Relaxed surfaces of SiO2 (I-43m)

Miller indices refer to the conventional cell with roughly a = 8.7 Å. A slab's termination, or an adsorbate's site, needn't be the most stable one. Unless it was free, the lattice is the bulk crystal's, which may come from another functional.

A (111) slab (60 O and 30 Si atoms), relaxed in r2SCAN with the first 36 atoms held:
90
Lattice="12.4113 0 0 6.2057 10.7485 0 0 0 26.3873" pbc="T T F"
O 3.756 0.086 11.927
O 8.656 0.086 11.927
O 1.953 3.209 11.927
O 10.459 3.209 11.927
O 4.403 7.453 11.927
O 8.009 7.453 11.927
O 6.206 0.754 12.582
O 3.756 4.997 12.582
O 8.656 4.997 12.582
Si 4.654 0.896 12.991
Si 7.757 0.896 12.991
O 4.253 2.455 12.993
O 8.158 2.455 12.993
Si 3.103 3.583 12.991
Si 9.308 3.583 12.991
O 6.206 5.838 12.993
Si 4.654 6.27 12.991
Si 7.757 6.27 12.991
O 4.403 0.287 14.46
O 8.009 0.287 14.46
O 2.45 3.669 14.46
O 9.961 3.669 14.46
O 4.253 6.792 14.46
O 8.158 6.792 14.46
O 12.411 4.337 15.116
O 9.961 8.58 15.116
O 14.861 8.58 15.116
Si 10.86 4.479 15.524
Si 13.963 4.479 15.524
O 10.459 6.038 15.527
O 14.364 6.038 15.527
Si 9.308 7.166 15.524
Si 15.514 7.166 15.524
O 12.411 9.42 15.527
Si 10.86 9.853 15.524
Si 13.963 9.853 15.524
O 10.239 3.136 6.918
O 15.014 5.574 7.52
O 9.797 8.531 7.494
O 12.406 4.707 7.582
O 10.093 5.78 7.705
Si 10.794 4.258 7.787
O 14.749 8.355 7.764
O 12.346 9.579 7.761
Si 13.809 9.488 8.291
Si 13.703 4.994 8.415
Si 9.815 7.13 8.444
Si 15.073 6.878 8.482
Si 10.897 9.207 8.486
O 13.744 6.427 9.324
O 16.392 7.11 9.34
O 10.526 10.518 9.328
O 14.174 3.781 9.353
O 10.749 3.974 9.449
O 8.48 7.06 9.351
O 11.043 7.834 9.374
O 14.289 10.505 9.368
O 9.962 1.444 10.046
O 2.431 1.391 10.066
O 6.224 8.08 10.108
Si 3.148 0.017 10.439
Si 10.882 2.742 10.439
Si 7.789 8.022 10.44
O 8.343 9.526 10.362
O 16.491 9.542 10.359
Si 9.317 0.062 10.466
O 12.399 2.184 10.527
Si 13.931 2.655 10.473
Si 4.678 8.048 10.456
O 10.686 1.036 16.406
O 7.756 9.877 16.58
O 10.564 3.756 16.946
O 14.2 3.817 16.945
O 14.488 10.46 16.948
O 8.581 7.311 16.98
O 16.321 7.364 16.964
O 10.374 10.424 16.955
Si 9.667 0.343 17.479
Si 10.965 2.298 17.521
Si 7.835 8.595 17.603
Si 8.884 10.683 17.576
Si 17.234 8.392 17.712
O 2.412 1.438 17.876
O 6.312 8.048 18.012
O 12.417 2.271 18.112
O 16.654 9.762 18.153
Si 13.992 2.854 18.294
O 9.758 1.611 18.493
O 8.638 9.459 18.726
O 14.36 3.491 19.625

A (110) slab (24 O and 12 Si atoms), relaxed in r2SCAN:
36
Lattice="7.6004 0 0 -2.5335 7.1657 0 0 0 26.1313" pbc="T T F"
O 5.491 0.884 6.766
Si 6.121 0.872 8.143
O 0.06 0.108 8.28
Si -1.34 6.347 8.725
O 6.518 2.295 8.897
O 0.131 6.853 8.9
O -1.624 4.859 9.104
O 5.307 0.062 9.367
Si -1.197 3.479 9.92
Si 3.853 0.057 9.993
O 3.393 1.48 10.598
O 0.208 3.752 10.651
O 5.274 3.286 11.054
O 1.228 6.114 11.164
O 2.751 3.953 11.255
Si 3.813 2.761 11.48
Si 1.281 4.548 11.542
O 3.832 2.322 13.031
O 0.911 4.387 13.1
Si 3.861 2.724 14.59
Si 1.332 4.515 14.651
O 2.809 3.912 14.876
O 5.355 3.196 14.967
O 1.34 6.068 15.077
O 3.468 1.446 15.481
O 0.264 3.693 15.533
Si -1.231 3.652 16.138
Si 3.679 0.031 16.211
O -1.71 5.024 16.765
O 5.122 0.088 17.027
O 6.417 2.407 17.231
O -0.009 6.91 17.234
Si 6.431 0.853 17.406
O 0.082 0.092 17.851
Si -1.218 6.062 17.988
O -0.997 5.471 19.365

A (111) slab (60 O and 30 Si atoms), relaxed in r2SCAN with the first 36 atoms held:
90
Lattice="12.4113 0 0 6.2057 10.7485 0 0 0 25.7319" pbc="T T F"
O 4.403 0.287 11.272
O 8.009 0.287 11.272
O 2.45 3.669 11.272
O 9.961 3.669 11.272
O 4.253 6.792 11.272
O 8.158 6.792 11.272
O 12.411 4.337 11.927
O 9.961 8.58 11.927
O 14.861 8.58 11.927
Si 10.86 4.479 12.335
Si 13.963 4.479 12.335
O 10.459 6.038 12.338
O 14.364 6.038 12.338
Si 9.308 7.166 12.335
Si 15.514 7.166 12.335
O 12.411 9.42 12.338
Si 10.86 9.853 12.335
Si 13.963 9.853 12.335
O 10.608 3.87 13.805
O 14.214 3.87 13.805
O 8.656 7.252 13.805
O 16.167 7.252 13.805
O 10.459 10.375 13.805
O 14.364 10.375 13.805
O 2.45 1.414 14.46
O 9.961 1.414 14.46
O 6.206 7.92 14.46
Si 3.103 0 14.869
Si 9.308 0 14.869
O 12.411 2.255 14.871
Si 1.551 2.687 14.869
Si 10.86 2.687 14.869
Si 4.654 8.061 14.869
Si 7.757 8.061 14.869
O 8.158 9.621 14.871
O 16.664 9.621 14.871
O 12.411 2.378 7.227
O 8.265 9.56 7.227
O 16.558 9.56 7.227
Si 2.545 0.2 7.914
Si 9.866 0.2 7.914
Si 1.445 2.104 7.914
Si 10.966 2.104 7.914
Si 5.106 8.445 7.914
Si 7.305 8.445 7.914
O 10.479 3.454 8.644
O 14.344 3.454 8.644
O 8.231 7.348 8.644
O 16.592 7.348 8.644
O 10.163 10.695 8.644
O 14.659 10.695 8.644
O 1.448 0.836 8.993
O 10.964 0.836 8.993
O 6.206 9.077 8.993
O 6.206 0.884 9.435
O 3.868 4.932 9.435
O 8.543 4.932 9.435
O 4.09 2.361 9.707
O 8.322 2.361 9.707
O 6.206 6.026 9.707
Si 4.655 0.865 9.8
Si 7.756 0.865 9.8
Si 3.077 3.599 9.8
Si 9.335 3.599 9.8
Si 4.627 6.285 9.8
Si 7.784 6.285 9.8
O 3.811 0.118 16.304
O 8.6 0.118 16.304
O 2.008 3.241 16.304
O 10.404 3.241 16.304
O 4.402 7.389 16.304
O 8.009 7.389 16.304
O 6.206 0.767 17.171
O 3.767 4.991 17.171
O 8.645 4.991 17.171
Si 4.616 0.85 17.505
Si 7.795 0.85 17.505
O 4.201 2.426 17.509
O 8.21 2.426 17.509
Si 3.044 3.572 17.505
Si 9.367 3.572 17.505
O 6.206 5.897 17.509
Si 4.634 6.326 17.505
Si 7.777 6.326 17.505
O 4.295 0.18 18.917
O 8.116 0.18 18.917
O 2.303 3.63 18.917
O 10.108 3.63 18.917
O 4.214 6.939 18.917
O 8.197 6.939 18.917

A (211) slab (72 O and 36 Si atoms), relaxed in r2SCAN with the first 36 atoms held:
108
Lattice="7.6004 0 0 0 24.8227 0 0 0 23.6281" pbc="T T F"
O 3.803 6.206 10.443
O 3.803 18.617 10.443
O 6.336 1.953 10.643
O 6.336 10.459 10.643
O 6.336 14.364 10.643
O 6.336 22.87 10.643
Si 3.8 4.654 10.875
Si 3.8 7.757 10.875
Si 3.8 17.066 10.875
Si 3.8 20.168 10.875
O 5.27 4.253 11.397
O 5.27 8.158 11.397
O 5.27 16.664 11.397
O 5.27 20.57 11.397
Si 6.334 3.103 11.771
Si 6.334 9.308 11.771
Si 6.334 15.514 11.771
Si 6.334 21.72 11.771
O 0.203 3.756 11.857
O 0.203 8.656 11.857
O 0.203 16.167 11.857
O 0.203 21.067 11.857
O 2.736 4.403 12.058
O 2.736 8.009 12.058
O 2.736 16.814 12.058
O 2.736 20.42 12.058
O 0.858 6.206 12.525
O 0.858 18.617 12.525
Si 1.267 4.654 12.667
Si 1.267 7.757 12.667
Si 1.267 17.066 12.667
Si 1.267 20.168 12.667
O 5.925 2.45 13.185
O 5.925 9.961 13.185
O 5.925 14.861 13.185
O 5.925 22.373 13.185
O 4.119 4.659 7.125
O 4.09 17.062 7.113
O 1.375 0.016 7.291
O 2.492 9.856 7.303
O 1.371 12.418 7.277
O 2.497 22.277 7.304
O 2.75 2.325 7.554
O 2.767 14.709 7.568
Si 1.473 1.518 7.783
Si 1.48 13.914 7.785
Si 1.497 10.949 8.007
Si 1.502 23.366 8.014
Si 3.939 3.488 8.074
Si 3.938 15.896 8.072
O 5.213 14.834 8.248
O 5.193 2.402 8.252
O 0.031 10.395 8.324
O 0.038 22.805 8.326
O 4.994 10.267 8.354
O 4.999 22.68 8.354
O 0.194 2.101 8.464
O 0.205 14.499 8.471
Si 3.466 9.89 8.649
Si 3.47 22.303 8.651
O 6.228 0.064 8.921
O 6.216 12.477 8.92
Si 6.303 1.658 9.071
Si 6.288 10.889 9.088
Si 6.308 14.07 9.07
Si 6.293 23.299 9.088
O 2.521 11.119 9.298
O 2.526 23.53 9.305
O 3.414 3.71 9.628
O 3.39 8.598 9.564
O 3.418 16.12 9.628
O 3.394 21.009 9.562
O 6.337 12.411 13.949
O 6.334 0 13.951
O 1.277 4.233 14.212
O 1.286 8.186 14.208
O 1.277 16.646 14.212
O 1.287 20.598 14.208
Si 6.492 1.546 14.384
Si 6.491 10.868 14.386
Si 6.494 13.957 14.383
Si 6.489 23.279 14.386
O 0.364 1.882 14.837
O 0.361 10.527 14.838
O 0.366 14.294 14.834
O 0.359 22.939 14.84
Si 1.113 3.243 15.496
Si 1.113 9.168 15.498
Si 1.117 15.653 15.495
Si 1.11 21.579 15.498
O 5.354 1.748 15.597
O 2.743 2.593 15.56
O 2.74 9.824 15.57
O 5.351 10.664 15.595
O 5.358 14.157 15.598
O 2.747 15.004 15.552
O 2.736 22.235 15.575
O 5.348 23.074 15.595
Si 3.816 1.53 15.728
Si 3.814 10.887 15.733
Si 3.819 13.94 15.727
Si 3.811 23.298 15.734
O 3.381 0.003 15.99
O 3.383 12.415 15.991
O 0.61 3.684 16.856
O 0.604 8.718 16.852
O 0.619 16.09 16.858
O 0.598 21.126 16.851
